KRb3Br3ClF4 (Amm2)

KRb3Br3ClF4 was modelled from RbClF (I4/mmm; itself a constructed crystal) by replacing 25% of the Rb by K in an ordered pattern, then replacing 75% of the Cl by Br in an ordered pattern.

Method
Structure relaxed by r2SCAN in our DFT code. Also run on that structure: the hybrid HSE06 (VASP). Relaxed separately: PBEsol (our DFT code).

Computing times, on virtual CPUs of a shared AMD EPYC server
Method | k-points | One run
r2SCAN (our DFT code) | 5×5×5 | 2.1 min on 1 CPU
PBEsol (our DFT code) | 5×5×5 | 82 s on 1 CPU
HSE06 (VASP) | 3×3×3 | not given
One run is the wall time to compute the 12-atom cell from scratch, at fixed geometry with those k-points, plus any analysis of its bands, orbitals and charges, which differs between methods.

The formation energy's elemental references include the Br2 molecule.

Structure
The crystal is orthorhombic (Amm2). Its primitive cell in fractional coordinates:
a, b, c = 5.617, 5.643, 10.116 Å; α, β, γ = 106.19°, 90°, 90°
F 0 0.316 0.6319
F 0.5 0.812 0.6241
F 0.5 0.1881 0.3762
F 0 0.6881 0.3762
Br 0 0.4398 0.8795
Br 0.5 0.9396 0.8793
Br 0.5 0.0619 0.1239
Cl 0 0.5546 0.1093
K 0 0.1762 0.3524
Rb 0.5 0.6693 0.3385
Rb 0.5 0.3278 0.6556
Rb 0 0.8266 0.6532

Properties
Band gap (eV): r2SCAN gives 2.68, HSE06 gives 3.73, PBEsol gives 2.35
Formation energy (eV/atom): r2SCAN gives −2.013, PBEsol gives −1.883
Volume per atom (Å³): r2SCAN gives 25.66, PBEsol gives 25.21
Mean static permittivity: r2SCAN gives 8.2, PBEsol gives 9.4
Bulk modulus (GPa): PBEsol gives 21

In r2SCAN the gap is indirect; the valence edge is mainly Br p. The machine-learned potential SevenNet-l3i5 disagrees on the volume per atom, giving 27.70 Å³.

Stability
At 0 K, r2SCAN finds no imaginary vibration at the zone centre, though the machine-learned potential SevenNet-l3i5 finds it unstable, with imaginary vibration in a supercell of 48 atoms (down to 26i cm⁻¹).